Relaxed structures: P6/mmm YCo5(10-10) on Pmmn CuTe(001)

2 cells of YCo5(10-10) on 3 of CuTe(001), with [0001] along [010]; the film is strained by +2.5% and −2.6% in the plane and +0.1% along its normal. The learned potential PET-MAD placed the film on the substrate, for up to three pairs of terminations. DFT then relaxed up to 6 Å on each side of the interface, with the rest of the substrate held and the rest of the film rigid, and the same atoms of each slab alone.

The interface (30 Co, 12 Cu, 12 Te and 6 Y atoms), relaxed in r2SCAN+rVV10:
60
Lattice="0 3.9844 0 -9.5846 0 0 0 0 38.4" pbc="T T F"
Te -7.989 3.971 7.367
Te -4.795 3.971 7.367
Te -1.6 3.971 7.367
Cu -7.986 1.978 9.03
Cu -4.791 1.978 9.03
Cu -1.596 1.978 9.03
Cu -9.579 3.976 9.549
Cu -6.384 3.976 9.549
Cu -3.189 3.976 9.549
Te -6.393 1.985 11.202
Te -3.198 1.985 11.202
Te -0.003 1.985 11.202
Te -4.758 3.981 14.126
Te -1.636 3.981 14.116
Te -7.99 3.982 14.375
Cu -4.59 1.988 15.776
Cu -1.803 1.988 15.764
Cu -7.997 1.989 16.035
Cu -6.187 3.98 16.272
Cu -3.191 3.981 16.281
Cu -0.217 3.98 16.27
Te -0.241 1.986 17.95
Te -6.171 1.986 17.95
Te -3.208 3.977 18.831
Co -5.763 3.977 19.688
Co -0.658 3.977 19.695
Co -4.399 1.984 20.401
Co -2.005 1.984 20.402
Co -9.207 1.984 20.554
Co -6.786 1.984 20.562
Co -7.997 3.976 20.784
Co -3.18 3.974 21.441
Co -8 1.982 22.56
Y -5.682 3.974 22.553
Y -0.699 3.975 22.563
Co -3.202 1.982 22.655
Co -3.242 3.973 24.044
Co -7.989 3.973 24.233
Co -9.211 1.981 24.726
Co -6.826 1.981 24.719
Co -2.02 1.981 24.748
Co -4.442 1.981 24.754
Co -5.669 3.973 25.47
Co -0.877 3.973 25.47
Co -5.669 1.981 26.891
Co -0.877 1.981 26.891
Y -8.066 3.973 26.891
Y -3.273 3.973 26.891
Co -5.669 3.973 28.313
Co -0.877 3.973 28.313
Co -9.264 1.981 29.024
Co -6.867 1.981 29.024
Co -4.471 1.981 29.024
Co -2.075 1.981 29.024
Co -8.066 3.973 29.735
Co -3.273 3.973 29.735
Co -8.066 1.981 31.156
Co -3.273 1.981 31.156
Y -5.669 3.973 31.156
Y -0.877 3.973 31.156

The strained slab of P6/mmm YCo5(10-10) alone (30 Co and 6 Y atoms), relaxed in r2SCAN+rVV10:
36
Lattice="0 3.9844 0 -9.5846 0 0 0 0 25.6" pbc="T T F"
Co -5.61 3.969 7.227
Co -0.818 3.969 7.227
Co -9.193 1.977 7.815
Co -6.819 1.977 7.815
Co -4.401 1.977 7.815
Co -2.027 1.977 7.815
Co -8.007 3.969 8.363
Co -3.214 3.969 8.363
Y -5.61 3.969 9.909
Y -0.818 3.969 9.909
Co -8.007 1.977 9.951
Co -3.214 1.977 9.951
Co -8.006 3.969 11.331
Co -3.214 3.969 11.331
Co -9.195 1.977 12.088
Co -6.817 1.977 12.088
Co -4.403 1.977 12.088
Co -2.025 1.977 12.088
Co -5.61 3.969 12.8
Co -0.818 3.969 12.8
Co -5.61 1.977 14.222
Co -0.818 1.977 14.222
Y -8.006 3.969 14.222
Y -3.214 3.969 14.222
Co -5.61 3.969 15.643
Co -0.818 3.969 15.643
Co -9.204 1.977 16.354
Co -6.808 1.977 16.354
Co -4.412 1.977 16.354
Co -2.016 1.977 16.354
Co -8.006 3.969 17.065
Co -3.214 3.969 17.065
Co -8.006 1.977 18.487
Co -3.214 1.977 18.487
Y -5.61 3.969 18.487
Y -0.818 3.969 18.487

The interface (30 Co, 12 Cu, 12 Te and 6 Y atoms), relaxed in r2SCAN+rVV10:
60
Lattice="0 3.9844 0 -9.5846 0 0 0 0 38.4" pbc="T T F"
Te -7.989 3.971 7.021
Te -4.795 3.971 7.021
Te -1.6 3.971 7.021
Cu -7.986 1.978 8.684
Cu -4.791 1.978 8.684
Cu -1.596 1.978 8.684
Cu -9.579 3.976 9.203
Cu -6.384 3.976 9.203
Cu -3.189 3.976 9.203
Te -6.393 1.985 10.856
Te -3.198 1.985 10.856
Te -0.003 1.985 10.856
Te -7.988 3.977 13.915
Te -1.604 3.977 13.902
Te -4.793 3.976 13.98
Cu -8.137 1.985 15.483
Cu -1.468 1.985 15.473
Cu -4.781 1.984 15.561
Cu -6.487 3.976 16.047
Cu -3.087 3.976 16.051
Cu -0.019 3.977 16.108
Te -6.34 1.983 17.768
Te -3.255 1.983 17.777
Te -0.003 1.985 17.865
Y -7.339 3.975 19.907
Y -2.262 3.975 19.914
Co -4.806 1.982 20.004
Co -0.007 1.983 20.315
Co -4.802 3.975 21.438
Co -0.007 3.975 21.611
Co -6 1.982 22.044
Co -3.603 1.982 22.046
Co -8.359 1.983 22.225
Co -1.244 1.983 22.225
Co -7.149 3.975 22.821
Co -2.453 3.975 22.822
Co -7.161 1.982 24.304
Co -2.442 1.982 24.305
Y -4.802 3.975 24.267
Y -0.01 3.975 24.324
Co -7.198 3.975 25.741
Co -2.405 3.975 25.741
Co -8.396 1.983 26.452
Co -5.999 1.983 26.452
Co -3.603 1.983 26.452
Co -1.207 1.983 26.452
Co -4.801 3.975 27.163
Co -0.009 3.975 27.163
Co -4.801 1.983 28.584
Co -0.009 1.983 28.584
Y -7.198 3.975 28.584
Y -2.405 3.975 28.584
Co -4.801 3.975 30.006
Co -0.009 3.975 30.006
Co -8.396 1.983 30.717
Co -5.999 1.983 30.717
Co -3.603 1.983 30.717
Co -1.207 1.983 30.717
Co -7.198 3.975 31.428
Co -2.405 3.975 31.428

The strained slab of P6/mmm YCo5(10-10) alone (30 Co and 6 Y atoms), relaxed in r2SCAN+rVV10:
36
Lattice="0 3.9844 0 -9.5846 0 0 0 0 25.6" pbc="T T F"
Y -7.199 3.974 7.031
Y -2.406 3.974 7.031
Co -4.803 1.981 7.266
Co -0.01 1.981 7.266
Co -4.803 3.973 8.451
Co -0.011 3.973 8.451
Co -8.384 1.981 9.242
Co -6.014 1.981 9.242
Co -3.591 1.981 9.242
Co -1.222 1.981 9.242
Co -7.199 3.973 9.896
Co -2.406 3.973 9.896
Co -7.199 1.981 11.38
Co -2.407 1.981 11.38
Y -4.803 3.973 11.363
Y -0.011 3.973 11.363
Co -7.199 3.973 12.8
Co -2.407 3.973 12.8
Co -8.397 1.981 13.511
Co -6.001 1.981 13.511
Co -3.605 1.981 13.511
Co -1.209 1.981 13.511
Co -4.803 3.973 14.222
Co -0.011 3.973 14.222
Co -4.803 1.981 15.643
Co -0.011 1.981 15.643
Y -7.199 3.973 15.643
Y -2.407 3.973 15.643
Co -4.803 3.973 17.065
Co -0.011 3.973 17.065
Co -8.397 1.981 17.776
Co -6.001 1.981 17.776
Co -3.605 1.981 17.776
Co -1.209 1.981 17.776
Co -7.199 3.973 18.487
Co -2.407 3.973 18.487
